Tetragonal Cu4As2S from first principles

This crystal was derived from Mg4As2S (P4/mmm; itself a randomly generated crystal) by replacing Mg by Cu.

How was it computed?
We optimised the atoms and lattice with plane-wave PBE in VASP, keeping the symmetry. For comparison we relaxed it with the machine-learned potential PET-OMat-S.

Computing times, on virtual CPUs of a shared server
Method | k-points | One run
PBE (VASP) | 7×7×7 | 1.7 min on 1 CPU
PET-OMat-S | n/a | under 1 s on 1 CPU
One run is the wall time to compute the 7-atom cell from scratch, at fixed geometry with those k-points, plus any analysis of its bands, orbitals and charges, which differs between methods.

A machine-learned potential finds that this structure, once disturbed, distorts and gains at least 146 meV per atom. The density of states is a broadened average over interpolated bands, and can be 20% or more from the value at the Fermi level itself. The formation energy's elemental references include the S8 molecule.

What does the calculation predict?
Method | Formation energy (eV/atom) | Volume per atom (Å³) | Density of states at E_F (states/eV per atom)
PBE | 0.225 | 17.18 | 0.53
PET-OMat-S | 0.229 | 17.11 | n/a

It has no band gap in PBE, and the states at the Fermi level are mainly Cu d and As p.

What is known of its stability?
At 0 K, PET-OMat-S finds it unstable, with imaginary vibration at the zone centre (down to 72i cm⁻¹). In PBE it is unstable against its elements.

Where are the atoms?
The crystal is tetragonal (P4/mmm). Its primitive cell in POSCAR format:
Cu4As2S
1.0
4.9447 0 0
0 4.9447 0
0 0 4.9188
Cu S As
4 1 2
Direct
0 0 0.5
0.5 0 0
0.5 0.5 0.5
0 0.5 0
0.5 0.5 0
0.5 0 0.5
0 0.5 0.5